Relaxed crystal structures

Ta2VO6 (P42/mnm), relaxed in HSE06:
{"group": "P4_2/mnm", "cell": {"a": 4.777, "c": 9.13}, "sites": [["V", "2a", 0, 0, 0], ["Ta", "4e", 0, 0, 0.3305], ["O", "4f", 0.3141, 0.3141, 0], ["O", "8j", 0.2949, 0.2949, 0.3226]]}

Yb2VO4 (P42/ncm), relaxed in r2SCAN+U:
{"group": "P4_2/ncm", "origin": 2, "cell": {"a": 5.458, "c": 11.506}, "sites": [["Yb", "8i", 0.9776, 0.9776, 0.3559], ["V", "4d", 0, 0, 0], ["O", "4a", 0.75, 0.25, 0], ["O", "4e", 0.25, 0.25, 0.9583], ["O", "8i", 0.0609, 0.0609, 0.1752]]}

Yb3VO5 (P4/ncc), relaxed in r2SCAN+U:
{"group": "P4/ncc", "origin": 2, "cell": {"a": 6.722, "c": 10.987}, "sites": [["Yb", "8f", 0.5495, 0.4505, 0.25], ["Yb", "4c", 0.25, 0.25, 0.0232], ["V", "4b", 0.75, 0.25, 0], ["O", "4c", 0.25, 0.25, 0.3191], ["O", "16g", 0.5533, 0.1811, 0.115]]}

Yb2VO4 (I41/acd), relaxed in r2SCAN+U:
{"group": "I4_1/acd", "origin": 2, "cell": {"a": 5.238, "c": 24.776}, "sites": [["Yb", "16d", 0, 0.25, 0.5509], ["V", "8a", 0, 0.25, 0.375], ["O", "16d", 0, 0.25, 0.4606], ["O", "16f", 0.1876, 0.4376, 0.125]]}

Yb2VO4 (P42/ncm), relaxed in HSE06:
{"group": "P4_2/ncm", "origin": 2, "cell": {"a": 5.466, "c": 11.546}, "sites": [["Yb", "8i", 0.9772, 0.9772, 0.3563], ["V", "4d", 0, 0, 0], ["O", "4a", 0.75, 0.25, 0], ["O", "4e", 0.25, 0.25, 0.9602], ["O", "8i", 0.0595, 0.0595, 0.1744]]}

LuVO4 (I41/a), relaxed in r2SCAN+U:
{"group": "I4_1/a", "origin": 2, "cell": {"a": 4.971, "c": 10.99}, "sites": [["Lu", "4b", 0, 0.25, 0.625], ["V", "4a", 0, 0.25, 0.125], ["O", "16f", 0.1506, 0.9941, 0.2062]]}

ErYbVO4 (P-421m), relaxed in r2SCAN+U:
{"group": "P-42_1m", "cell": {"a": 5.489, "c": 11.447}, "sites": [["Er", "4e", 0.2771, 0.7771, 0.8898], ["Yb", "4e", 0.229, 0.729, 0.6038], ["V", "4e", 0.2532, 0.7532, 0.2452], ["O", "4d", 0, 0, 0.2325], ["O", "2c", 0, 0.5, 0.8049], ["O", "2c", 0, 0.5, 0.2785], ["O", "4e", 0.3107, 0.8107, 0.4222], ["O", "4e", 0.1809, 0.6809, 0.0645]]}

Yb2VO4 (Pbca), relaxed in r2SCAN+U:
{"group": "Pbca", "cell": {"a": 5.543, "b": 11.62, "c": 5.391}, "sites": [["Yb", "8c", 0.0604, 0.1476, 0.5079], ["V", "4a", 0, 0, 0], ["O", "8c", 0.2952, 0.0339, 0.2027], ["O", "8c", 0.4619, 0.1737, 0.5931]]}

Yb2VO4 (P21/c), relaxed in r2SCAN+U:
{"group": "P2_1/c", "cell": {"a": 3.186, "b": 9.094, "c": 11.755, "beta": 104.9}, "sites": [["Yb", "4e", 0.0975, 0.242, 0.3477], ["Yb", "4e", 0.1461, 0.6041, 0.8936], ["V", "4e", 0.3458, 0.0602, 0.1068], ["O", "4e", 0.038, 0.0105, 0.8003], ["O", "4e", 0.28, 0.6331, 0.5109], ["O", "4e", 0.3369, 0.5752, 0.0888], ["O", "4e", 0.4403, 0.2471, 0.691]]}
